Relaxed surfaces of TiNiP2 (Pnma)

Miller indices refer to the conventional cell with roughly a = 5.2 Å, b = 3.3 Å, c = 12.2 Å. A slab's termination, or an adsorbate's site, needn't be the most stable one. Unless it was free, the lattice is the bulk crystal's, which may come from another functional.

A (001) slab (4 Ni, 8 P and 4 Ti atoms), relaxed in RPBE:
16
Lattice="3.3502 0 0 0 5.2875 0 0 0 26.1371" pbc="T T F"
P 0.838 3.881 7.426
Ni 2.513 5.152 8.145
Ti 2.513 2.637 9.025
P 0.838 0.803 9.23
P 0.838 3.392 10.684
Ti 2.513 5.223 10.98
Ni 2.513 2.572 12.014
P 0.838 0.968 12.628
P 2.513 4.32 13.509
Ni 0.838 2.716 14.123
Ti 0.838 0.064 15.158
P 2.513 1.895 15.453
P 2.513 4.484 16.907
Ti 0.838 2.651 17.112
Ni 0.838 0.136 17.992
P 2.513 1.406 18.712

A (001) slab with CO added as an adsorbate (1 C, 8 Ni, 1 O, 16 P and 8 Ti atoms), relaxed in RPBE with the first 22 atoms held:
34
Lattice="3.3502 5.2875 0 -3.3502 5.2875 0 0 0 26.1371" pbc="T T F"
P 0.838 3.881 6.176
P 0.838 9.168 6.176
Ni -0.838 5.152 6.895
Ni 2.513 5.152 6.895
Ti -0.838 2.637 7.775
Ti -0.838 7.924 7.775
P -2.513 6.091 7.98
P 0.838 6.091 7.98
P 0.838 3.392 9.434
P 0.838 8.68 9.434
Ti -0.838 5.223 9.73
Ti 2.513 5.223 9.73
Ni -0.838 2.572 10.764
Ni -0.838 7.859 10.764
P -2.513 6.255 11.378
P 0.838 6.255 11.378
P -0.838 4.32 12.259
P 2.513 4.32 12.259
Ni 0.838 2.716 12.873
Ni 0.838 8.003 12.873
Ti -2.513 5.352 13.908
Ti 0.838 5.352 13.908
P -0.845 1.89 14.204
P -0.83 7.178 14.204
P -0.833 4.487 15.654
P 2.508 4.489 15.657
Ti 0.838 2.658 15.861
Ti 0.837 7.886 15.901
Ni -2.511 5.418 16.738
Ni 0.836 5.264 17.01
P -0.815 1.424 17.448
P -0.861 6.716 17.45
C 0.835 4.406 18.638
O 0.83 4.088 19.744
